Relaxed surfaces of SeGeSnS (R3m)

Miller indices refer to the conventional cell with roughly a = 3.8 Å, c = 23.7 Å. A slab's termination, or an adsorbate's site, needn't be the most stable one. Unless it was free, the lattice is the bulk crystal's, which may come from another functional.

A (0001) slab (2 Ge, 2 S, 2 Se and 2 Sn atoms), relaxed in r2SCAN+rVV10 with the first 4 atoms held:
8
Lattice="3.8382 0 0 -1.9191 3.324 0 0 0 26.8473" pbc="T T F"
Sn 1.919 1.108 10.557
S 0 0 11.914
Se 0 2.216 14.933
Ge 1.919 1.108 16.214
Se 0 0 7.148
Ge 0 2.216 8.429
Sn 0 0 18.341
S 0 2.216 19.694

A (11-20) slab (7 Ge, 7 S, 7 Se and 7 Sn atoms), relaxed in r2SCAN+rVV10:
28
Lattice="6.648 0 0 2.216 7.7928 0 0 0 25.7947" pbc="T T F"
Se 6.553 0.081 7.224
Sn 4.71 3.45 7.17
S 6.758 4.827 7.217
Ge 1.956 1.338 7.334
Ge 5.47 1.261 9.013
Sn 1.187 3.529 8.963
Se 3.237 0.041 9.112
S 3.416 4.764 9.069
Se 6.578 0.064 10.97
Ge 2.18 1.325 10.986
Sn 4.451 3.45 10.989
S 6.703 4.75 10.965
Se 3.287 0.057 12.897
Ge 5.517 1.352 12.897
Sn 1.135 3.434 12.897
S 3.329 4.823 12.897
Se 6.578 0.064 14.825
Ge 2.18 1.325 14.809
Sn 4.451 3.45 14.805
S 6.703 4.75 14.83
Se 3.237 0.041 16.683
S 3.416 4.764 16.725
Ge 5.47 1.261 16.782
Sn 1.187 3.529 16.832
Ge 1.956 1.338 18.461
Se 6.553 0.081 18.57
Sn 4.71 3.45 18.625
S 6.758 4.827 18.578

A (01-15) slab (6 Ge, 6 S, 6 Se and 6 Sn atoms), relaxed in r2SCAN+rVV10 with the first 10 atoms held:
24
Lattice="3.8382 0 0 1.9191 9.5614 0 0 0 30.5923" pbc="T T F"
S 1.919 1.998 12.616
Se 1.919 5.742 12.558
Sn 3.838 9.169 13.635
Ge 3.838 6.144 14.204
S 3.838 0.072 15.325
Se 3.838 3.816 15.268
Sn 1.919 7.243 16.344
Ge 1.919 4.218 16.913
Se 1.919 1.89 17.977
S 3.838 7.707 18.034
Se 1.919 9.4 7.169
Sn 1.919 3.113 8.105
Ge 1.919 0.312 8.623
S 3.838 3.741 9.736
Se 3.838 7.66 9.877
Sn 3.838 1.471 10.939
Ge 1.919 8.062 11.516
Sn 3.838 5.308 19.051
Ge 3.838 2.345 19.604
Se 3.838 0.096 20.739
S 1.919 5.747 20.707
Sn 1.919 3.487 22.025
Ge 1.919 0.683 22.303
S 3.838 4.062 23.445

A (01-12) slab (6 Ge, 6 S, 6 Se and 6 Sn atoms), relaxed in r2SCAN+rVV10 with the first 8 atoms held:
24
Lattice="3.8382 0 0 0 8.1018 0 0 0 31.8135" pbc="T T F"
Sn 0 0.901 13.535
Se 1.919 5.412 13.666
S 1.919 1.903 14.971
Ge 0 6.342 15.082
Sn 1.919 8.093 16.732
Se 0 4.503 16.863
S 0 0.994 18.169
Ge 1.919 5.433 18.279
Sn 0 2.381 7.184
Se 1.919 7.13 7.316
S 1.919 3.5 8.524
Ge 0 7.998 8.579
Sn 1.919 1.738 10.372
Se 0 6.314 10.484
S 0 2.791 11.786
Ge 1.919 7.247 11.899
Sn 0 7.175 19.922
Se 1.919 3.619 20.05
S 1.919 0.036 21.35
Ge 0 4.58 21.44
Se 0 2.815 23.224
Sn 1.919 6.43 23.329
Ge 1.919 3.871 24.514
S 0 7.41 24.519
